Relaxed structures: P63/mmc La(0001) on P-3m1 SrZn2As2(0001)

4 cells of La(0001) on 3 of SrZn2As2(0001), with [2-1-10] along [1-100]; the film is strained by −3.0% and −3.0% in the plane and +4.3% along its normal. The learned potential PET-MAD placed the film on the substrate, for up to three pairs of terminations. DFT then relaxed up to 6 Å on each side of the interface, with the rest of the substrate held and the rest of the film rigid, and the same atoms of each slab alone.

The interface (As24La16Sr12Zn24), relaxed in r2SCAN+rVV10:
76
Lattice="0 7.2785 0 -6.3034 -3.6392 0 0 0 51.2" pbc="T T F"
Zn -4.203 -2.426 6.648
Zn -2.102 1.214 6.648
Zn -0.001 4.853 6.648
As -2.104 -1.214 6.996
As -4.205 2.425 6.996
As -0.003 2.425 6.996
Sr -4.202 0.004 9.102
Sr 0 0.004 9.102
Sr -2.101 3.643 9.102
As -4.202 -2.426 11.073
As -2.101 1.213 11.073
As 0 4.852 11.073
Zn -2.101 -1.213 11.793
Zn -4.202 2.426 11.793
Zn 0 2.426 11.793
Zn -4.202 -2.426 13.662
Zn -2.101 1.213 13.662
Zn 0 4.852 13.662
As -2.101 -1.213 14.382
As -4.202 2.426 14.382
As 0 2.426 14.382
Sr -4.202 0 16.351
Sr 0 0 16.351
Sr -2.101 3.639 16.351
As -4.202 -2.426 18.32
As -2.101 1.213 18.32
As 0 4.852 18.32
Zn -2.101 -1.213 19.04
Zn -4.202 2.426 19.04
Zn 0 2.426 19.04
Zn -4.202 -2.426 20.909
Zn -2.101 1.213 20.909
Zn 0 4.852 20.909
As -2.101 -1.213 21.629
As -4.202 2.426 21.629
As 0 2.426 21.629
Sr -4.202 0 23.598
Sr 0 0 23.598
Sr -2.101 3.639 23.598
As -4.202 -2.426 25.567
As -2.101 1.213 25.567
As 0 4.852 25.567
Zn -2.101 -1.213 26.287
Zn -4.202 2.426 26.287
Zn 0 2.426 26.287
Zn -4.202 -2.426 28.155
Zn -2.101 1.213 28.155
Zn 0 4.852 28.155
As -6.29 -1.222 28.872
As -4.202 2.44 28.872
As -2.113 6.057 28.872
Sr -4.201 0.075 30.837
Sr -2.03 3.596 30.836
Sr -0.067 7.234 30.837
As -4.204 4.848 32.491
As -6.296 1.204 33.052
As -2.095 1.203 33.069
Zn -6.095 -1.346 33.546
Zn -4.188 2.669 33.533
Zn -2.306 5.916 33.545
La -4.199 0.603 35.556
La -1.535 3.292 35.637
La -0.535 6.928 35.593
La -4.192 4.833 35.808
La -1.998 0.981 38.813
La -4.928 2.677 38.838
La -5.372 -0.932 38.868
La -2.004 4.85 38.871
La -4.107 0.906 41.909
La -0.956 2.725 41.909
La -4.107 4.545 41.909
La -0.956 6.364 41.909
La -6.22 -2.736 44.839
La -3.068 -0.916 44.839
La -6.22 0.903 44.839
La -3.068 2.723 44.839

The strained slab of P63/mmc La(0001) alone (La16), relaxed in r2SCAN+rVV10:
16
Lattice="0 7.2785 0 -6.3034 -3.6392 0 0 0 22.4" pbc="T T F"
La -3.357 0.028 6.824
La -0.187 1.866 6.835
La -0.195 5.476 6.838
La -3.3 3.723 6.9
La -4.415 -1.777 9.732
La -1.255 0.028 9.689
La -4.38 1.88 9.667
La -1.214 3.653 9.741
La -3.329 0.052 12.808
La -0.177 1.872 12.808
La -3.329 3.692 12.808
La -0.177 5.511 12.808
La -5.442 0.05 15.738
La -2.29 1.87 15.738
La -5.442 3.689 15.738
La -2.29 5.509 15.738
